Relaxed structures from a DFT study of an O vacancy in amorphous In-Ga-Zn oxide (In:Ga:Zn = 1:2:1)

They can include metastable forms and reference structures, such as a clean host or a free molecule. Learned potentials proposed many of the starting structures, and made any amorphous part.

A periodic cell (Ga36In18O98Zn18, charge +2), relaxed in HSE06:
170
Lattice="12.9293 0 0 0 12.9293 0 0 0 12.9293" pbc="T T T"
Zn 4.988 2.258 0.034
O 11.366 6.023 0.016
O 6.145 11.275 0.011
O 7.403 6.314 0.173
Zn 12.564 7.556 0.377
Ga 4.712 12.463 0.396
In 5.629 5.345 0.457
Ga 7.857 11.958 0.509
In 9.372 5.912 0.615
Ga 2.504 10.723 0.639
O 0.927 4.115 0.838
O 4.474 7.453 0.772
In 5.364 9.376 0.804
O 0.645 0.589 1.007
O 11.463 9.075 0.987
O 3.664 4.716 1.105
Ga 12.022 1.54 1.234
O 10.315 0.956 1.359
O 9.224 7.95 1.397
O 5.075 0.952 1.511
O 1.121 7.77 1.501
In 2.729 6.617 1.596
O 4.111 10.896 1.631
O 1.259 10.748 1.951
O 7.706 12.295 2.354
O 7.528 2.258 2.465
O 6.048 4.839 2.465
O 9.158 4.916 2.464
Ga 0.812 12.454 2.469
Ga 10.529 8.787 2.595
Ga 0.875 3.615 2.665
Zn 7.865 8.044 2.715
O 6.397 9.322 2.656
Zn 9.07 1.14 2.776
O 12.409 2.403 2.823
Zn 0.612 9.092 2.759
Ga 7.612 4.014 2.982
Ga 6.15 1.095 3.065
In 4.163 4.253 3.249
O 2.473 2.87 3.268
O 9.127 9.73 3.388
Ga 7.716 10.792 3.369
Zn 3.649 11.461 3.444
O 11.013 7.138 3.515
O 12.235 12.64 3.464
O 3.256 6.126 3.605
O 0.402 4.983 3.751
O 11.879 9.529 3.756
O 2.133 12.778 3.753
O 4.949 2.429 3.869
Ga 9.722 5.881 3.93
O 4.72 -0.001 4.085
Ga 3.312 1.379 4.081
O 8.301 6.991 4.23
O 10.049 1.268 4.433
Ga 11.877 1.413 4.386
Ga 5.525 9.362 4.403
O 3.761 9.785 4.409
O 0.976 8.086 4.496
O 7.148 0.955 4.815
O 7.668 4.067 4.837
O 6.607 10.786 4.826
Ga 12.026 7.865 4.911
In 11.738 11.23 4.922
In 1.599 6.045 5.086
Zn 11.997 4.6 5.205
Zn 4.577 6.532 5.199
O 5.953 7.808 5.202
O 10.125 4.863 5.373
O 12.54 2.778 5.542
O 4.754 4.628 5.532
In 6.106 2.937 5.552
In 2.286 9.158 5.712
Zn 1.325 12.601 5.697
O 2.477 1.406 5.89
Ga 7.68 7.447 5.851
O 0.718 10.702 5.902
In 5.944 12.522 5.859
O 12.369 0.276 5.968
In 9.04 0.466 6.01
O 12.579 6.352 6.027
O 10.052 11.461 6.006
O 3.013 7.191 6.261
Ga 1.229 2.768 6.388
O 1.973 4.38 6.409
O 11.065 8.461 6.389
Ga 8.625 4.378 6.455
O 4.998 1.645 6.884
O 8.015 8.927 6.894
O 7.961 6.07 7.041
O 4.341 11.912 6.979
Zn 3.676 4.789 7.149
O 7.598 12.539 7.161
O 7.365 2.966 7.273
Ga 3.504 0.585 7.351
In 9.908 9.869 7.354
Ga 11.884 1.097 7.558
O 10.092 1.517 7.553
O 2.5 9.453 7.779
O 1.824 12.476 7.754
In 12.13 7.306 7.877
O 4.949 8.493 7.924
O 0.538 2.193 8.061
In 0.781 10.672 8.098
O 9.502 4.359 8.165
Ga 3.232 7.592 8.236
Ga 6.724 8.728 8.25
Zn 4.379 10.377 8.157
Ga 6.055 2.212 8.341
O 3.926 5.883 8.628
O 1.153 7.001 8.566
O 12.076 9.437 8.604
Ga 8.756 6.096 8.781
Ga 7.684 11.756 8.769
Ga 9.674 2.729 8.94
O 6.43 10.425 8.915
O 12.36 12.817 8.92
O 9.394 10.99 8.996
Ga 1.263 0.718 9.095
O 6.114 0.597 9.219
O 3.127 1.212 9.158
O 10.528 6.749 9.168
O 7.748 7.704 9.344
O 5.078 3.381 9.361
Zn 5.403 5.254 9.704
O 11.325 2.432 9.762
Zn 0.052 3.468 9.894
O 7.579 5.314 10.132
O 4.08 10.983 10.098
Zn 4.335 12.9 10.124
Zn 3.39 2.948 10.204
O 3.11 8.065 10.214
O 8.389 2.428 10.332
O 1.044 10.445 10.269
In 1.308 6.252 10.437
Ga 12.379 9.474 10.449
Ga 11.847 0.803 10.541
O 1.833 4.093 10.579
O 7.751 11.904 10.65
O 12.354 5.159 10.704
Ga 2.736 9.847 10.662
O 0.743 1.089 10.837
Zn 6.068 10.541 10.897
Ga 9.615 11.361 10.918
In 7.04 0.908 11.033
Ga 11.109 6.616 10.983
O 12.632 7.795 11.204
O 10.37 0.121 11.288
Ga 7.77 3.96 11.348
In 7.283 7.281 11.299
O 10.908 10.067 11.3
O 5.235 6.182 11.385
O 9.555 7.524 11.712
O 5.109 0.616 11.768
Ga 3.96 7.462 11.797
O 5.863 8.81 11.758
O 3.154 2.564 12.241
O 2.435 6.187 12.212
O 6.232 3.563 12.29
O 3.009 9.401 12.437
Zn 1.873 1.008 12.459
In 9.69 1.901 12.526
O 9.212 3.985 12.467
O 11.753 2.445 12.565
Ga 2.391 4.242 12.61
Zn 12.21 4.315 12.614
O 8.932 10.659 12.701
O 2.921 12.303 12.715
O 7.958 0.761 12.836
Ga 9.996 9.09 12.752

A periodic cell (Ga36In18O98Zn18), relaxed in r2SCAN:
170
Lattice="12.9293 0 0 0 12.9293 0 0 0 12.9293" pbc="T T T"
O 11.417 5.972 0
O 7.413 6.312 0.116
O 6.174 11.247 0.054
In 5.632 5.35 0.448
Zn 12.577 7.518 0.442
Ga 4.76 12.46 0.41
In 9.393 5.94 0.617
Ga 2.436 10.802 0.592
Ga 7.836 12.043 0.586
O 0.942 3.972 0.73
O 4.46 7.437 0.71
In 5.314 9.378 0.788
O 0.636 0.648 1.034
O 11.51 9.098 1.007
O 3.668 4.714 1.122
Ga 11.966 1.557 1.246
O 10.245 0.981 1.366
O 9.27 7.955 1.379
O 5.109 0.979 1.481
O 1.134 7.844 1.539
In 2.732 6.643 1.63
O 4.047 10.986 1.581
O 1.196 10.832 1.92
O 7.548 2.309 2.45
O 7.723 12.449 2.438
O 6.075 4.867 2.454
O 9.176 4.972 2.485
Ga 0.776 12.528 2.526
Ga 0.909 3.609 2.604
Ga 10.561 8.839 2.612
O 6.14 8.96 2.61
Zn 7.869 8.245 2.659
O 12.346 2.512 2.781
Zn 0.602 9.181 2.794
Zn 9.15 1.307 2.877
Ga 6.206 1.07 3.037
Ga 7.634 4.057 2.991
O 9.065 9.816 3.127
O 2.496 2.863 3.237
In 4.196 4.272 3.269
Zn 3.651 11.478 3.442
O 11.102 7.179 3.476
O 12.171 12.788 3.47
O 0.527 5.083 3.596
O 3.375 6.18 3.619
O 11.842 9.614 3.839
Ga 8.281 11.271 3.835
O 2.14 12.817 3.752
O 4.97 2.44 3.886
Ga 9.754 5.981 3.913
O 4.741 0.002 4.069
Ga 3.334 1.395 4.108
O 8.394 7.162 4.211
Ga 5.648 9.381 4.334
O 3.869 9.837 4.408
Ga 11.862 1.57 4.456
O 10.033 1.797 4.534
O 1.017 8.132 4.473
O 7.072 1.003 4.829
O 7.68 4.081 4.844
O 6.716 10.822 4.768
Ga 12.101 7.878 4.914
Zn 12.081 4.644 5.026
In 11.573 11.368 4.957
O 9.515 11.99 4.991
In 1.728 6.048 5.063
O 10.213 4.942 5.332
Zn 4.701 6.563 5.337
O 12.758 2.904 5.427
O 6.033 7.908 5.368
In 6.089 2.933 5.608
O 4.844 4.659 5.586
In 2.36 9.245 5.687
Zn 1.305 12.672 5.72
O 0.854 10.762 5.785
O 2.551 1.403 5.938
Ga 7.802 7.527 5.866
In 5.912 12.459 5.871
O 12.331 0.398 5.974
In 8.824 0.877 6.01
O 12.703 6.3 5.957
O 3.071 7.279 6.222
O 2.172 4.393 6.338
Ga 8.72 4.377 6.386
O 11.035 8.23 6.398
Ga 1.316 2.82 6.465
O 5.111 1.476 7.011
O 8.047 6.071 7.002
O 8.149 8.976 6.978
O 4.276 11.83 6.968
O 11.361 11.217 7.08
O 7.502 2.809 7.193
Zn 3.821 4.571 7.308
O 7.54 12.611 7.253
Ga 3.506 0.517 7.451
Ga 11.435 0.104 7.594
O 9.987 1.229 7.747
In 10.158 9.576 7.688
O 2.422 9.429 7.822
O 1.74 12.51 7.777
In 12.19 7.08 7.855
O 4.919 8.503 7.988
In 0.624 10.652 7.986
O 9.565 4.291 8.101
Ga 3.184 7.565 8.174
Ga 6.711 8.707 8.221
Zn 4.323 10.357 8.189
O 0.998 2.488 8.252
Ga 6.185 2.128 8.456
O 1.211 6.847 8.52
O 3.962 5.941 8.601
O 12.103 9.154 8.699
Ga 7.833 11.581 8.683
Ga 8.776 6.037 8.758
O 4.891 3.486 8.917
O 6.439 10.41 8.89
Ga 9.83 2.692 8.957
Ga 1.193 0.817 9.08
O 9.475 10.883 9.123
O 12.386 12.878 9.133
O 10.53 6.7 9.172
O 3.185 1.073 9.284
O 7.766 7.683 9.31
Zn 0.207 3.589 9.692
Zn 5.39 5.232 9.676
O 11.457 2.565 9.779
Zn 3.385 2.918 10.097
O 7.581 5.268 10.071
O 4.036 10.906 10.125
O 3.028 7.991 10.239
O 1.002 10.45 10.224
O 8.647 2.47 10.449
In 1.372 6.301 10.475
Ga 12.396 9.448 10.519
O 7.71 11.967 10.526
O 1.964 4.168 10.62
Ga 2.658 9.773 10.626
In 6.951 0.978 10.683
O 12.416 5.166 10.656
Zn 3.682 12.724 10.657
Ga 11.909 1.042 10.751
O 0.839 1.17 10.898
Zn 6.067 10.602 10.881
Ga 11.146 6.607 10.999
Ga 9.63 11.433 11.004
O 10.404 0.168 11.305
Ga 7.844 3.975 11.349
O 5.24 6.161 11.345
In 7.269 7.298 11.264
O 12.677 7.777 11.272
O 10.936 10.095 11.353
O 5.136 0.514 11.697
O 9.596 7.543 11.703
O 5.823 8.831 11.7
Ga 3.965 7.435 11.783
O 3.267 2.562 12.206
O 6.227 3.598 12.177
O 2.428 6.216 12.294
O 2.928 9.444 12.436
In 9.566 1.874 12.499
O 11.715 2.35 12.489
Zn 12.239 4.238 12.496
Zn 1.869 1.183 12.556
O 9.215 4.022 12.558
Ga 2.456 4.243 12.579
O 2.917 12.373 12.591
O 7.806 0.757 12.657
O 8.935 10.74 12.715
Ga 10.008 9.121 12.784
Zn 5.12 2.208 12.876

A periodic cell (Ga36In18O98Zn18), relaxed in HSE06:
170
Lattice="12.9293 0 0 0 12.9293 0 0 0 12.9293" pbc="T T T"
O 7.423 6.278 0.095
O 6.186 11.261 0.071
In 5.638 5.345 0.441
Zn 12.573 7.522 0.435
Ga 4.776 12.467 0.416
In 9.391 5.932 0.623
Ga 2.453 10.812 0.597
Ga 7.853 12.052 0.576
O 0.939 3.988 0.747
O 4.444 7.455 0.699
In 5.328 9.382 0.782
O 0.631 0.635 1.035
O 11.498 9.091 1.012
O 3.669 4.735 1.111
Ga 11.974 1.561 1.237
O 10.255 1 1.35
O 9.264 7.945 1.374
O 5.12 0.983 1.485
In 2.742 6.649 1.634
O 1.127 7.81 1.552
O 4.062 10.985 1.578
O 1.217 10.83 1.927
O 6.063 4.854 2.442
O 7.767 12.445 2.424
O 7.538 2.31 2.472
O 9.155 4.984 2.489
Ga 0.776 12.521 2.527
Ga 0.906 3.614 2.619
Ga 10.553 8.826 2.614
O 6.136 8.954 2.602
Zn 7.868 8.232 2.667
O 12.366 2.491 2.782
Zn 0.596 9.172 2.786
Zn 9.137 1.278 2.854
Ga 7.624 4.058 2.999
Ga 6.183 1.103 3.054
O 9.062 9.796 3.132
O 2.501 2.871 3.237
In 4.193 4.275 3.263
Zn 3.658 11.488 3.44
O 11.089 7.18 3.493
O 12.178 12.771 3.475
O 0.516 5.069 3.626
O 3.355 6.164 3.613
O 11.837 9.609 3.84
Ga 8.276 11.257 3.817
O 2.138 12.821 3.752
O 4.959 2.453 3.902
Ga 9.744 5.978 3.92
O 4.735 0.02 4.076
Ga 3.323 1.402 4.12
O 8.391 7.159 4.225
Ga 5.643 9.383 4.323
O 3.867 9.848 4.418
Ga 11.86 1.561 4.451
O 10.031 1.764 4.517
O 1.01 8.13 4.481
O 6.703 10.834 4.745
O 7.064 1.009 4.841
O 7.664 4.084 4.847
Ga 12.098 7.878 4.92
In 11.562 11.363 4.944
O 9.511 11.974 4.967
Zn 12.071 4.638 5.062
In 1.715 6.045 5.068
O 10.194 4.928 5.328
Zn 4.694 6.565 5.336
O 12.747 2.891 5.438
O 6.032 7.91 5.351
In 6.08 2.943 5.619
O 4.838 4.662 5.59
In 2.36 9.234 5.68
Zn 1.299 12.66 5.723
O 0.86 10.744 5.808
O 2.546 1.404 5.943
Ga 7.792 7.529 5.872
In 5.917 12.465 5.869
O 12.333 0.391 5.964
In 8.833 0.843 5.982
O 12.697 6.306 5.972
O 3.061 7.276 6.217
O 2.157 4.393 6.34
Ga 8.699 4.384 6.393
O 11.049 8.24 6.412
Ga 1.309 2.818 6.467
O 5.107 1.491 7.02
O 8.046 6.079 7.008
O 8.155 8.967 6.988
O 11.331 11.227 7.05
O 4.301 11.847 6.982
O 7.465 2.855 7.208
O 7.552 12.597 7.235
Zn 3.808 4.585 7.306
Ga 3.512 0.523 7.453
Ga 11.432 0.103 7.574
O 9.983 1.232 7.718
In 10.165 9.592 7.675
O 2.442 9.421 7.808
O 1.745 12.503 7.775
In 12.188 7.096 7.862
O 4.938 8.51 7.979
In 0.657 10.638 7.986
O 9.556 4.289 8.099
Ga 3.201 7.579 8.171
Ga 6.725 8.71 8.235
Zn 4.342 10.362 8.196
O 1.003 2.486 8.254
Ga 6.171 2.155 8.466
O 1.195 6.863 8.538
O 3.967 5.957 8.593
O 12.11 9.178 8.689
Ga 7.84 11.585 8.677
Ga 8.775 6.032 8.763
Ga 9.822 2.688 8.943
O 4.872 3.496 8.938
O 6.457 10.409 8.9
Ga 1.192 0.813 9.067
O 9.471 10.87 9.121
O 12.383 12.887 9.108
O 10.535 6.69 9.172
O 3.181 1.062 9.284
O 7.753 7.664 9.319
Zn 0.194 3.588 9.691
Zn 5.391 5.247 9.676
O 11.45 2.557 9.763
Zn 3.368 2.911 10.104
O 7.588 5.263 10.079
O 4.045 10.9 10.132
O 3.037 7.995 10.247
O 1.015 10.435 10.21
O 8.654 2.477 10.446
In 1.356 6.291 10.471
Ga 12.401 9.451 10.51
O 7.724 11.982 10.513
O 1.95 4.168 10.632
Ga 2.67 9.772 10.635
In 6.963 0.983 10.681
Ga 11.91 1.034 10.724
O 12.412 5.171 10.661
Zn 3.707 12.72 10.657
O 0.834 1.143 10.886
Zn 6.108 10.603 10.891
Ga 11.142 6.614 10.999
Ga 9.643 11.432 10.997
O 10.418 0.165 11.296
In 7.281 7.301 11.273
O 12.669 7.78 11.265
Ga 7.846 3.976 11.358
O 5.24 6.175 11.353
O 10.949 10.099 11.353
O 5.152 0.517 11.701
O 9.596 7.558 11.697
O 5.904 8.853 11.734
Ga 3.928 7.399 11.791
O 3.251 2.564 12.214
O 6.23 3.601 12.188
O 2.411 6.213 12.283
O 2.915 9.453 12.44
Zn 1.86 1.164 12.548
In 9.585 1.876 12.483
O 11.725 2.356 12.485
Zn 12.235 4.247 12.505
O 7.832 0.76 12.641
O 9.216 4.012 12.563
Ga 2.444 4.241 12.586
O 2.936 12.377 12.6
O 8.946 10.745 12.703
Ga 10.01 9.123 12.779
Zn 5.11 2.208 12.868
O 11.399 5.978 12.923

A periodic cell (Ga36In18O98Zn18), relaxed in r2SCAN:
170
Lattice="12.9293 0 0 0 12.9293 0 0 0 12.9293" pbc="T T T"
O 7.391 6.324 0.131
In 5.621 5.327 0.439
Zn 12.558 7.528 0.433
Ga 4.761 12.395 0.359
In 9.361 5.9 0.59
Ga 2.458 10.806 0.642
O 4.441 7.384 0.724
O 0.99 4.083 0.779
In 5.264 9.318 0.804
Ga 7.799 11.88 0.753
O 0.671 0.653 1.034
O 11.479 9.097 0.985
O 3.675 4.696 1.106
Ga 12.036 1.584 1.299
O 9.259 7.914 1.374
O 5.174 0.885 1.459
O 10.308 1.05 1.533
O 1.11 7.848 1.53
In 2.684 6.61 1.591
O 4.096 10.941 1.609
O 1.198 10.824 1.947
O 7.577 2.266 2.412
O 6.084 4.858 2.446
O 9.198 4.92 2.45
O 7.654 12.369 2.53
Ga 0.796 12.533 2.53
Ga 0.922 3.659 2.64
Ga 10.537 8.85 2.606
O 6.15 8.981 2.602
Zn 7.842 8.19 2.651
O 12.399 2.528 2.835
Zn 0.58 9.178 2.795
Ga 7.636 4.026 2.944
Ga 6.231 0.99 3.024
Zn 9.171 1.358 3.005
O 9.018 9.777 3.116
In 4.189 4.264 3.232
O 2.494 2.891 3.262
Zn 3.686 11.49 3.448
O 11.043 7.205 3.504
O 12.222 12.802 3.521
O 0.47 5.123 3.614
O 3.3 6.151 3.596
O 2.182 12.83 3.727
O 4.986 2.417 3.779
O 11.818 9.637 3.817
Ga 9.716 5.97 3.888
Ga 8.281 11.201 3.926
O 4.762 -0.001 4.107
Ga 3.351 1.404 4.093
O 8.291 7.062 4.176
Ga 5.622 9.367 4.326
O 3.847 9.839 4.403
Ga 11.888 1.598 4.491
O 0.967 8.138 4.473
O 10.058 1.808 4.636
O 7.114 0.986 4.813
O 7.711 4.036 4.798
O 6.691 10.788 4.81
Ga 12.038 7.93 4.933
Zn 12.038 4.688 5.048
In 11.632 11.369 5.008
O 9.572 11.944 4.997
In 1.655 6.076 5.076
Zn 4.58 6.532 5.212
O 10.178 4.966 5.329
O 5.911 7.83 5.272
In 6.104 2.918 5.491
O 12.714 2.969 5.468
O 4.824 4.628 5.52
In 2.325 9.248 5.654
O 0.85 10.792 5.732
Zn 1.306 12.691 5.689
Ga 7.642 7.403 5.827
O 2.479 1.441 5.903
In 5.943 12.459 5.91
O 12.377 0.466 5.998
In 8.847 0.811 6.049
O 12.63 6.357 5.983
O 3.029 7.288 6.223
Ga 8.716 4.337 6.365
O 2.13 4.431 6.36
O 11.052 8.407 6.427
Ga 1.269 2.859 6.49
O 5.017 1.557 6.808
O 7.952 8.859 6.866
O 7.964 5.974 6.985
O 4.252 11.894 6.969
O 7.479 2.744 7.156
Zn 3.815 4.655 7.23
O 11.49 11.317 7.182
O 7.628 12.472 7.2
Ga 3.451 0.586 7.363
Ga 11.538 0.217 7.639
In 10.067 9.733 7.707
O 10.017 1.239 7.766
O 2.375 9.458 7.785
O 1.689 12.536 7.788
In 12.155 7.178 7.867
O 4.887 8.61 8.036
In 0.594 10.675 7.973
O 9.522 4.251 8.093
Zn 4.198 10.397 8.121
Ga 3.165 7.596 8.177
Ga 6.696 8.737 8.222
Ga 6.076 2.157 8.257
O 0.893 2.503 8.26
O 1.202 6.895 8.524
Ga 8.202 11.322 8.515
O 4.014 5.976 8.55
Ga 8.743 6.007 8.723
O 12.074 9.195 8.728
Ga 9.766 2.662 8.969
O 4.961 3.471 8.971
Ga 1.212 0.85 9.126
O 6.682 10.4 9.096
O 6.024 0.636 9.224
O 3.161 1.174 9.178
O 10.511 6.647 9.161
O 12.364 0.076 9.254
O 7.694 7.605 9.281
Zn 5.435 5.254 9.62
Zn 0.175 3.621 9.696
O 11.338 2.66 9.905
Zn 3.401 2.951 10.107
O 7.571 5.214 10.066
O 4.049 10.955 10.075
Zn 4.338 12.902 10.149
O 3.028 8.045 10.235
O 0.999 10.48 10.247
O 8.591 12.059 10.193
O 8.421 2.352 10.332
In 1.378 6.332 10.473
Ga 12.406 9.464 10.527
O 1.992 4.203 10.614
O 12.447 5.19 10.679
Ga 2.665 9.845 10.661
In 7.25 0.604 10.837
Zn 5.862 10.386 10.829
Ga 11.969 1.2 10.857
O 0.888 1.357 10.918
Ga 11.132 6.595 10.973
In 7.25 7.22 11.236
Ga 7.767 3.863 11.292
O 5.213 6.09 11.331
O 12.642 7.791 11.278
O 10.872 10.071 11.29
Ga 9.87 11.601 11.435
O 10.702 0.248 11.733
O 5.288 0.469 11.743
O 9.559 7.517 11.672
O 5.717 8.692 11.708
Ga 3.991 7.427 11.761
O 3.305 2.556 12.186
O 6.229 3.557 12.239
O 2.432 6.235 12.282
Zn 1.962 1.096 12.517
O 9.16 3.971 12.485
Zn 12.306 4.316 12.548
O 2.972 9.471 12.452
O 11.745 2.477 12.61
Ga 2.479 4.234 12.559
O 8.034 0.527 12.737
In 9.61 1.927 12.714
O 2.947 12.352 12.677
Ga 9.971 9.03 12.787
Zn 5.129 2.149 12.877
O 11.377 5.992 12.918
O 9.016 10.715 12.889
O 6.2 11.143 12.893

A periodic cell (Ga36In18O98Zn18), relaxed in HSE06:
170
Lattice="12.9293 0 0 0 12.9293 0 0 0 12.9293" pbc="T T T"
O 6.222 11.151 0.007
O 7.399 6.322 0.127
In 5.634 5.33 0.437
Zn 12.549 7.528 0.426
Ga 4.786 12.397 0.368
In 9.356 5.89 0.596
Ga 2.477 10.811 0.646
O 4.44 7.407 0.715
O 0.992 4.102 0.788
In 5.285 9.326 0.811
Ga 7.826 11.895 0.758
O 0.663 0.627 1.026
O 11.473 9.088 0.999
O 3.683 4.719 1.091
Ga 12.043 1.577 1.283
O 9.259 7.905 1.372
O 5.194 0.882 1.466
O 10.317 1.06 1.507
O 1.094 7.808 1.544
In 2.695 6.624 1.557
O 4.107 10.931 1.614
O 1.218 10.817 1.951
O 7.556 2.269 2.442
O 6.069 4.851 2.442
O 9.17 4.932 2.456
O 7.739 12.389 2.539
Ga 0.793 12.521 2.527
Ga 0.911 3.663 2.644
Ga 10.528 8.835 2.612
O 6.148 8.97 2.605
Zn 7.843 8.173 2.659
O 12.421 2.495 2.828
Zn 0.565 9.17 2.779
Zn 9.135 1.276 2.963
Ga 7.62 4.024 2.962
Ga 6.203 1.032 3.053
O 9.014 9.757 3.125
In 4.178 4.266 3.214
O 2.493 2.903 3.251
Zn 3.686 11.498 3.45
O 11.021 7.204 3.526
O 12.223 12.775 3.52
O 0.427 5.106 3.624
O 3.269 6.149 3.562
O 2.176 12.838 3.722
O 4.966 2.432 3.805
O 11.81 9.628 3.822
Ga 9.7 5.961 3.899
Ga 8.295 11.187 3.929
O 4.75 0.017 4.118
Ga 3.332 1.415 4.098
O 8.28 7.053 4.191
Ga 5.625 9.381 4.323
O 3.85 9.853 4.426
Ga 11.869 1.581 4.473
O 0.954 8.143 4.48
O 10.039 1.752 4.594
O 7.09 0.998 4.839
O 7.676 4.044 4.814
O 6.684 10.811 4.786
Ga 12.022 7.935 4.942
In 1.615 6.094 5.033
In 11.639 11.359 5.006
O 9.581 11.91 5.014
Zn 12.019 4.68 5.09
Zn 4.56 6.568 5.121
O 10.15 4.941 5.327
O 5.905 7.84 5.259
In 6.073 2.941 5.521
O 12.677 2.946 5.475
O 4.798 4.658 5.481
In 2.322 9.234 5.648
O 0.86 10.779 5.736
Zn 1.303 12.684 5.689
Ga 7.626 7.4 5.835
O 2.472 1.447 5.902
In 5.947 12.466 5.91
O 12.374 0.456 5.982
In 8.851 0.788 6.026
O 12.614 6.368 5.993
O 3.014 7.263 6.213
O 2.062 4.439 6.297
Ga 8.685 4.34 6.379
O 11.06 8.417 6.445
Ga 1.244 2.85 6.476
O 4.996 1.611 6.849
O 7.933 8.856 6.86
O 7.961 5.982 6.999
O 4.276 11.923 6.985
Zn 3.721 4.806 7.114
O 7.447 2.78 7.171
O 11.512 11.317 7.175
O 7.639 12.46 7.178
Ga 3.455 0.606 7.366
Ga 11.535 0.218 7.621
O 10.015 1.243 7.74
In 10.083 9.752 7.703
O 2.382 9.452 7.764
O 1.693 12.535 7.78
In 12.16 7.191 7.876
O 4.889 8.61 8.035
In 0.607 10.674 7.962
O 9.511 4.249 8.094
Zn 4.197 10.402 8.113
Ga 3.175 7.606 8.184
Ga 6.7 8.732 8.224
Ga 6.081 2.161 8.296
O 0.913 2.51 8.254
O 4.005 5.96 8.54
O 1.2 6.901 8.544
Ga 8.2 11.322 8.509
Ga 8.749 6.006 8.734
O 12.088 9.204 8.724
Ga 9.766 2.659 8.958
Ga 1.218 0.853 9.113
O 6.692 10.391 9.09
O 12.369 0.095 9.228
O 6.062 0.604 9.216
O 3.164 1.161 9.183
O 5.06 3.412 9.181
O 10.524 6.638 9.162
O 7.683 7.598 9.289
Zn 5.421 5.243 9.63
Zn 0.177 3.619 9.697
O 11.34 2.655 9.89
Zn 3.417 2.933 10.145
O 7.609 5.227 10.095
O 4.053 10.951 10.073
Zn 4.372 12.902 10.138
O 3.049 8.053 10.232
O 1.008 10.471 10.229
O 8.598 12.046 10.191
O 8.424 2.353 10.328
In 1.379 6.319 10.477
Ga 12.413 9.465 10.521
O 1.995 4.196 10.633
O 12.456 5.196 10.682
Ga 2.669 9.847 10.661
In 7.272 0.599 10.832
Ga 11.976 1.194 10.832
Zn 5.852 10.36 10.809
O 0.89 1.333 10.907
Ga 11.133 6.602 10.974
In 7.262 7.215 11.239
Ga 7.769 3.859 11.299
O 5.231 6.108 11.332
O 12.642 7.794 11.275
O 10.896 10.083 11.302
Ga 9.88 11.6 11.433
O 10.707 0.253 11.708
O 5.316 0.463 11.744
O 9.566 7.537 11.668
O 5.742 8.698 11.729
Ga 4.004 7.433 11.757
O 3.298 2.55 12.218
O 6.253 3.566 12.281
O 2.445 6.242 12.264
O 2.955 9.479 12.446
Zn 1.96 1.077 12.513
O 9.163 3.957 12.491
O 11.759 2.477 12.602
Ga 2.478 4.23 12.566
Zn 12.307 4.322 12.552
O 8.06 0.528 12.723
In 9.633 1.929 12.695
O 2.974 12.353 12.695
Ga 9.976 9.033 12.79
Zn 5.138 2.145 12.869
O 11.357 5.99 12.907
O 9.032 10.72 12.889
